AgGaSiSe4 (I-4)

This crystal was built from CuGaSiSe4 (I-4; itself a constructed crystal) by replacing Cu by Ag.

We optimised the atoms and lattice with plane-wave r2SCAN in our DFT code, keeping the symmetry. We then ran the hybrid HSE06 (VASP) on the result. For comparison we relaxed it with PBEsol (our DFT code) and the machine-learned potential PET-OMAD-S.

Computing times, on virtual CPUs of a shared AMD EPYC server
Method | k-points | One run
r2SCAN (our DFT code) | 7×7×7 | 2.1 min on 1 CPU
PBEsol (our DFT code) | 7×7×7 | 54 s on 1 CPU
r2SCAN+D3(BJ) (our DFT code) | 7×7×7 | 65 s on 1 CPU
TASK (GPAW) | 7×7×7 | not given
HSE06 (VASP) | 4×4×4 | not given
HISS (our DFT code) | 4×4×4 | 1.9 min on 2 CPUs
PET-OMAD-S | n/a | under 1 s on 1 CPU
One run is the wall time to compute the 7-atom cell from scratch, at fixed geometry with those k-points, plus any analysis of its bands, orbitals and charges, which differs between methods.

data_AgGaSiSe4
_symmetry_space_group_name_H-M 'I-4'
_symmetry_Int_Tables_number 82
_cell_length_a 5.975
_cell_length_b 5.975
_cell_length_c 10.014
_cell_angle_alpha 90
_cell_angle_beta 90
_cell_angle_gamma 90
loop_
_atom_site_label
_atom_site_fract_x
_atom_site_fract_y
_atom_site_fract_z
Si1 0.5 0 0.25
Ag1 0 0 0
Ga1 0 0 0.5
Se1 0.2472 0.2207 0.3601

Ga has 4 Se at 2.43 Å; Si has 4 Se at 2.29 Å; Ag has 4 Se at 2.65 Å.

At 0 K, r2SCAN finds no imaginary vibration at the zone centre.

Property | r2SCAN | HSE06 | PBEsol | PET-OMAD-S
Band gap (eV) | 2.13 | 2.74 | 1.64 | n/a
Formation energy (eV/atom) | −0.533 | n/a | −0.418 | −0.418
Volume per atom (Å³) | 25.53 | n/a | 24.56 | 24.60
Mean static permittivity | 9.2 | n/a | 10.4 | n/a
Bulk modulus (GPa) | n/a | n/a | 36 | 35
Harmonic-mean electron mass (m_e) | 0.218 | n/a | 0.183 | n/a
Mean electronic permittivity | 6.54 | n/a | 7.86 | n/a
Shear modulus (GPa) | n/a | n/a | 18 | 18

In r2SCAN the gap is indirect; the valence edge is mainly Se p and Ag d; the conduction edge is mainly Ag s, Se p, Ga s and Se s.